Relaxed surfaces of PIrS (P213)

Miller indices refer to the conventional cell with roughly a = 5.7 Å. A slab's termination, or an adsorbate's site, needn't be the most stable one. Unless it was free, the lattice is the bulk crystal's, which may come from another functional.

A (100) slab (8 Ir, 8 P and 8 S atoms), relaxed in r2SCAN+rVV10:
24
Lattice="5.6541 0 0 0 5.6541 0 0 0 24.0646" pbc="T T F"
P 2.119 2.134 7.212
S 0.581 5.018 7.163
Ir 2.784 0.088 7.907
Ir 0.036 2.832 7.914
P 5.003 0.639 8.409
S 3.419 3.463 8.35
S 2.206 0.612 9.989
P 0.621 3.458 9.989
Ir 2.791 2.858 10.644
Ir 5.613 5.615 10.583
S 5.023 2.196 11.237
P 3.461 5.011 11.257
P 2.193 2.184 12.808
S 0.631 5.023 12.827
Ir 2.863 0.031 13.42
Ir 0.041 2.788 13.482
P 5.033 0.631 14.076
S 3.448 3.439 14.076
S 2.235 0.636 15.714
P 0.651 3.466 15.655
Ir 5.618 0.005 16.15
Ir 2.87 2.915 16.158
S 5.073 2.191 16.902
P 3.535 4.962 16.853

A (211) slab (20 Ir, 20 P and 20 S atoms), relaxed in r2SCAN+rVV10 with the first 18 atoms held:
60
Lattice="7.9961 0 0 0 9.7931 0 0 0 25.7793" pbc="T T F"
P 5.104 1.997 11.111
S 7.115 4.537 11.24
Ir 3.998 0.019 11.695
Ir 0.047 0.019 11.777
P 0.893 5.261 12.265
S 2.88 7.801 12.395
S 3.998 4.537 12.767
Ir 5.997 3.206 12.903
Ir 1.952 3.284 12.931
P 5.997 7.067 12.903
S 5.997 9.24 12.903
P 0 1.997 13.026
P 1.106 8.526 13.419
S 3.117 1.272 13.549
Ir 0 6.548 14.003
Ir 4.045 6.548 14.085
P 4.891 1.997 14.573
S 6.878 4.537 14.703
Ir 0.002 6.581 7.476
P 1.053 2.139 7.657
S 2.6 4.008 7.674
S 4.079 1.207 8.096
P 5.989 3.786 8.183
S 6.015 5.992 8.276
Ir 1.996 0.138 8.396
P 0.032 8.631 8.49
Ir 5.992 9.747 8.491
P 1.145 5.18 8.825
S 3.144 7.812 8.82
Ir 7.929 3.251 9.39
Ir 4.06 3.268 9.459
P 4.833 8.484 9.972
S 6.883 1.246 10.101
S 0.031 7.798 10.493
P 2.011 0.556 10.612
S 1.998 2.71 10.626
Ir 2.035 6.447 10.578
Ir 5.956 6.546 10.614
P 4.014 5.235 10.681
S 7.99 1.269 15.063
Ir 5.941 0.011 15.238
S 1.999 5.977 15.226
Ir 1.988 9.737 15.205
P 2.032 3.787 15.262
P 3.983 8.544 15.375
P 5.081 5.209 15.636
S 7.07 7.766 15.877
Ir 4.061 3.295 16.31
Ir 0.066 3.301 16.433
P 0.896 8.498 16.858
S 2.919 1.295 17.083
Ir 5.856 6.351 17.372
Ir 1.972 6.533 17.435
S 3.995 7.793 17.397
P 6.086 0.522 17.499
P 7.986 5.304 17.511
S 6.003 2.672 17.607
P 1.11 1.921 18.024
S 3.762 4.983 18.186
Ir 0.041 0.02 18.432

A (111) slab (16 Ir, 16 P and 16 S atoms), relaxed in r2SCAN+rVV10 with the first 19 atoms held:
48
Lattice="7.9961 0 0 3.998 6.9248 0 0 0 27.8726" pbc="T T F"
P 3.998 2.308 11.515
S 7.115 1.8 12.25
S 10.876 5.262 12.25
S 5.997 6.788 12.25
P 8.89 2.824 12.974
P 5.997 4.739 12.974
P 9.102 6.286 12.974
S 3.998 2.308 13.689
Ir 7.996 4.617 14.184
Ir 5.997 1.099 14.261
Ir 1.952 1.181 14.261
Ir 4.045 4.644 14.261
P 0 0 14.78
S 6.878 2.954 15.514
S 9.995 4.48 15.514
S 7.115 6.416 15.514
P 4.891 0.516 16.239
P 1.999 2.431 16.239
P 5.104 3.978 16.239
S 0 0 7.212
Ir 7.977 2.293 7.916
Ir 5.994 5.795 7.916
Ir 10.018 5.762 7.916
P 7.996 4.617 8.272
S 2.892 0.635 8.926
S 6 2.187 8.926
S 3.102 4.103 8.926
P 5.992 0.154 9.736
P 1.135 1.659 9.736
P 4.867 5.113 9.736
S 7.996 4.617 10.449
Ir 0 0 10.937
Ir 4.035 0.035 10.99
Ir 2.011 3.413 10.99
Ir 5.948 3.477 10.99
S 0 0 16.953
Ir 3.998 2.308 17.425
Ir 8.039 2.381 17.542
Ir 6.038 5.697 17.542
Ir 9.911 5.771 17.542
P 7.996 4.617 17.885
S 2.9 0.681 18.832
S 5.956 2.171 18.832
S 3.138 4.073 18.832
P 6.047 0.131 19.519
P 1.088 1.622 19.519
P 4.859 5.171 19.519
Ir 0 0 20.521

A (201) slab (20 Ir, 20 P and 20 S atoms), relaxed in r2SCAN+rVV10:
60
Lattice="5.6541 0 0 0 12.6429 0 0 0 26.5319" pbc="T T F"
P 5.462 11.748 7.205
P 0.729 8.355 7.367
Ir 5.544 1.192 7.793
S 5.05 6.732 7.788
Ir 2.827 7.568 7.798
S 0.63 3.482 7.94
S 3.323 1.54 8.294
S 2.22 10.965 8.492
Ir 5.608 10.104 8.758
Ir 2.839 3.816 8.929
P 3.429 9.281 9.136
P 2.177 6.019 9.311
P 5.052 4.066 9.638
P 0.583 0.837 9.87
Ir 2.746 0.005 10.136
Ir 0.031 6.276 10.127
S 4.986 11.781 10.398
S 0.599 8.572 10.546
S 3.454 6.601 10.962
S 2.219 3.383 11.061
Ir 5.615 2.515 11.32
Ir 2.842 8.896 11.363
P 3.454 1.665 11.631
P 2.174 11.098 11.78
P 5.005 9.131 12.223
P 0.619 5.908 12.345
Ir 2.785 5.076 12.668
Ir 0.009 11.326 12.66
S 5.022 4.225 12.904
S 0.602 0.985 13.068
S 3.429 11.658 13.464
S 2.195 8.418 13.628
Ir 2.836 1.316 13.872
Ir 5.612 7.567 13.864
P 3.446 6.735 14.187
P 2.178 3.512 14.308
P 5.001 1.545 14.752
P 0.627 10.978 14.9
Ir 0.015 3.747 15.169
Ir 2.788 10.128 15.212
S 5.046 9.26 15.471
S 0.627 6.042 15.57
S 3.426 4.071 15.986
S 2.159 0.862 16.134
Ir 2.858 6.367 16.405
Ir 5.573 12.638 16.396
P 3.41 11.806 16.662
P 2.225 8.577 16.894
P 5.004 6.623 17.221
P 0.602 3.362 17.396
Ir 0.012 8.827 17.603
Ir 2.781 2.539 17.774
S 5.047 1.678 18.04
S 0.496 11.103 18.238
S 3.458 9.161 18.592
Ir 0 5.074 18.734
S 2.223 5.911 18.744
Ir 2.717 11.451 18.739
P 3.556 4.288 19.165
P 2.635 0.895 19.327

A (110) slab (12 Ir, 12 P and 12 S atoms), relaxed in r2SCAN+rVV10:
36
Lattice="5.6541 0 0 0 7.9961 0 0 0 26.5509" pbc="T T F"
S 2.174 7.977 7.132
S 5.172 5.213 8.016
Ir 2.926 5.944 8.439
Ir 2.887 1.916 8.496
P 0.855 6.838 8.459
P 5.025 2.031 9.062
P 2.346 3.935 9.387
Ir 0.001 0.026 10.23
Ir 0.142 3.937 10.217
S 2.204 0.881 10.347
P 3.515 7.073 10.298
S 3.546 3.987 11.189
S 0.68 5.995 11.392
P 0.679 2.9 12.236
S 5.066 1.127 12.267
Ir 2.916 6.041 12.282
Ir 2.84 1.994 12.352
P 5.074 6.002 13.157
P 2.247 7.991 13.394
Ir 0.013 4.003 14.199
P 3.507 3.097 14.315
S 2.239 4.87 14.284
Ir 0.089 7.952 14.269
S 3.507 0.002 15.159
S 0.719 2.01 15.362
S 5.031 5.116 16.204
Ir 2.969 2.06 16.334
Ir 2.828 5.972 16.32
P 0.688 6.921 16.253
P 5.173 2.062 17.164
P 2.198 3.966 17.489
Ir 0.099 0.053 18.112
Ir 0.06 4.081 18.054
P 3.682 7.155 18.092
S 2.345 0.785 18.535
S 5.001 6.016 19.419

A (311) slab (28 Ir, 28 P and 28 S atoms), relaxed in r2SCAN+rVV10 with the first 28 atoms held:
84
Lattice="7.9961 0 0 3.998 13.26 0 0 0 26.5119" pbc="T T F"
P 5.997 12.785 11.201
S 1.999 1.665 11.579
P 5.104 0.872 11.963
P 4.891 7.502 11.963
P 3.998 4.155 12.144
Ir 1.999 5.367 12.234
Ir 7.996 12.083 12.194
Ir 5.95 5.439 12.274
S 7.996 6.701 12.331
Ir 4.045 12.069 12.274
S 7.115 3.351 12.533
S 6.878 9.981 12.533
P 9.995 9.169 12.906
S 9.995 11.309 13.284
P 8.89 3.886 13.668
P 5.104 10.516 13.668
P 7.996 0.539 13.849
Ir 5.997 1.751 13.939
Ir 3.998 8.467 13.898
Ir 1.952 1.822 13.979
S 3.998 3.085 14.036
Ir 8.043 8.452 13.979
S 2.88 6.364 14.238
S 7.115 12.994 14.238
P 5.997 5.552 14.611
S 5.997 7.693 14.989
P 4.891 0.269 15.373
P 9.102 6.899 15.373
Ir 3.973 9.647 7.484
P 9.961 6.736 7.846
S 9.945 8.941 8.119
P 0.867 1.42 8.568
P 5.077 8.054 8.56
P 3.942 11.448 8.825
S 4.02 0.637 8.85
Ir 3.911 6.121 8.915
Ir 5.911 12.757 8.94
Ir 8.052 6.064 8.995
S 7.139 10.599 9.002
S 2.859 3.904 9.05
Ir 9.954 12.59 9.054
P 5.973 3.123 9.379
S 5.979 5.231 9.874
P 9.14 4.467 10.226
P 8.804 11.078 10.27
Ir 7.978 2.404 10.429
P 8.014 7.772 10.448
Ir 6.021 8.952 10.496
Ir 4.059 2.427 10.574
Ir 9.942 9.054 10.561
S 4.017 10.305 10.67
S 3.124 6.964 10.818
S 6.881 0.308 10.852
Ir 7.994 4.853 15.595
P 7.994 10.156 15.634
Ir 5.991 11.388 15.633
Ir 4.048 4.838 15.661
Ir 9.944 11.468 15.689
S 3.978 12.722 15.706
S 6.917 2.75 15.907
S 3.088 9.369 15.928
P 2.059 1.922 16.34
S 2.02 4.063 16.685
P 5.11 3.261 16.964
P 4.925 9.872 16.984
P 3.99 6.571 17.242
Ir 4.078 1.268 17.309
Ir 9.984 7.745 17.347
Ir 5.933 7.839 17.253
Ir 8.073 1.247 17.39
S 7.978 9.087 17.516
S 7.097 5.756 17.714
S 6.954 12.432 17.794
P 9.984 11.63 18.028
P 4.991 12.705 18.421
S 6.042 0.467 18.456
P 8.012 3.033 18.84
P 8.97 6.211 18.781
Ir 3.954 10.772 18.819
Ir 5.874 4.066 18.883
Ir 1.988 4.201 18.926
S 4.038 5.497 19.105
S 3.147 8.728 19.285
S 3.852 2.582 19.483

A (221) slab (24 Ir, 24 P and 24 S atoms), relaxed in r2SCAN+rVV10 with the first 29 atoms held:
72
Lattice="7.9961 0 0 3.998 11.9941 0 0 0 25.5432" pbc="T T F"
P 3.998 5.033 10.723
Ir 7.996 2.65 10.778
Ir 4.045 2.697 10.844
S 3.998 0.294 10.929
P 9.102 9.258 11.044
P 5.997 7.769 11.465
S 7.115 4.743 11.568
Ir 9.995 11.28 11.809
Ir 5.95 11.359 11.787
P 8.89 5.926 11.986
S 1.999 2.88 12.095
S 6.878 1.412 12.51
P 3.998 10.364 12.607
Ir 4.045 8.028 12.729
Ir 7.996 7.98 12.662
S 3.998 5.624 12.814
P 5.104 2.595 12.929
P 1.999 1.106 13.35
S 7.115 10.074 13.453
Ir 5.997 4.617 13.694
Ir 1.952 4.696 13.672
P 8.89 11.257 13.871
S 9.995 8.211 13.98
S 6.878 6.742 14.395
Ir 3.998 1.317 14.547
P 7.996 3.7 14.492
Ir 8.043 1.364 14.614
S 3.998 10.955 14.699
P 5.104 7.925 14.813
S 7.98 0.718 6.886
P 4.997 10.787 7.22
P 10.045 8.947 7.683
S 2.785 6.631 7.78
Ir 2.057 0.595 8.155
Ir 6.034 0.633 8.193
S 6.223 4.189 8.253
P 4.736 7.308 8.335
S 2.841 2.797 8.577
S 7.936 6.956 8.925
Ir 4.013 9.417 8.883
P 8.047 11.677 8.865
Ir 8.182 9.296 9.014
P 9.259 3.899 9.392
P 6.009 2.51 9.513
S 11.108 11.424 9.719
Ir 5.903 6.027 9.877
Ir 9.936 5.955 9.922
P 0.946 0.612 10.11
S 6.038 9.556 10.192
S 2.893 8.089 10.656
P 10.023 6.461 15.201
S 3.072 3.394 15.34
Ir 6.058 9.912 15.627
Ir 9.909 10.028 15.622
P 4.806 4.685 15.678
S 6.005 1.632 15.887
S 2.902 0.082 16.268
P 8.015 8.89 16.278
Ir 8.123 6.609 16.443
Ir 3.944 6.657 16.403
S 8.002 4.263 16.537
P 1.108 1.281 16.692
P 9.976 11.858 17.171
Ir 5.895 3.633 17.273
S 3.154 8.76 17.347
Ir 1.989 3.323 17.352
P 4.863 10.012 17.656
S 2.166 5.719 17.922
S 5.986 6.069 17.863
Ir 7.992 0.011 18.16
Ir 4.047 0.476 18.157
P 4.04 2.687 18.204

A (302) slab (28 Ir, 28 P and 28 S atoms), relaxed in r2SCAN+rVV10:
84
Lattice="5.6541 0 0 0 20.386 0 0 0 25.6475" pbc="T T F"
P 0.793 20.342 7.208
S 2.047 13.482 7.386
S 5.12 18.673 7.386
P 5.537 3.396 7.462
Ir 2.891 19.494 7.536
Ir 5.596 5.4 8.299
Ir 2.812 15.612 8.357
S 2.266 2.444 8.628
Ir 0 1.552 8.778
S 3.381 5.69 8.842
S 0.692 7.647 8.77
P 2.251 17.751 8.836
S 5.084 10.957 8.871
P 0.77 12.627 8.945
P 4.947 15.82 8.912
P 3.472 0.676 9.05
Ir 2.844 11.769 9.098
Ir 0.063 17.912 9.655
Ir 2.889 7.858 9.802
P 0.629 4.79 10.314
S 0.633 20.182 10.349
P 2.254 10.008 10.442
S 2.136 14.981 10.398
Ir 2.789 3.927 10.473
P 5.101 8.033 10.52
Ir 5.584 14.119 10.461
S 5.027 3.031 10.599
S 3.483 18.178 10.576
P 3.447 13.217 10.717
Ir 2.87 0.035 11.211
Ir 0.088 10.172 11.282
P 0.622 17.325 11.846
P 2.203 2.173 11.884
S 2.273 7.158 11.852
Ir 0.017 6.264 11.991
S 0.623 12.387 12.022
P 5.028 0.166 12.071
Ir 2.781 16.47 12.129
P 3.501 5.373 12.195
S 3.504 10.375 12.16
S 5.01 15.602 12.244
Ir 0.037 2.298 12.779
Ir 2.864 12.599 12.868
S 2.183 19.681 13.404
S 0.677 4.523 13.487
P 0.674 9.525 13.452
Ir 5.609 18.813 13.519
S 3.45 2.511 13.625
P 2.201 14.732 13.576
Ir 2.844 8.633 13.657
S 5.1 7.739 13.795
P 5.031 12.725 13.764
P 3.449 17.958 13.802
Ir 2.915 4.726 14.365
Ir 0.043 14.862 14.437
P 0.62 1.68 14.931
S 2.2 11.867 15.049
P 2.274 6.865 15.128
S 0.656 17.106 15.071
Ir 2.757 0.778 15.187
P 5.081 4.89 15.205
Ir 5.616 10.971 15.174
S 4.963 20.303 15.249
P 3.456 10.107 15.334
S 3.46 15.101 15.299
Ir 0.062 7.039 15.846
Ir 2.89 17.372 15.992
Ir 0.017 3.128 16.55
P 0.645 14.221 16.597
P 3.597 2.27 16.702
P 2.12 19.463 16.736
S 2.257 3.941 16.776
S 0.554 9.207 16.805
P 5.078 17.532 16.811
S 3.52 7.251 16.878
Ir 2.827 13.345 16.869
S 5.093 12.453 17.019
Ir 2.769 9.498 17.348
Ir 5.639 19.671 17.29
Ir 0.064 15.789 18.112
P 2.71 11.502 18.185
S 4.874 1.415 18.261
S 2.293 16.611 18.261
P 3.62 14.941 18.439
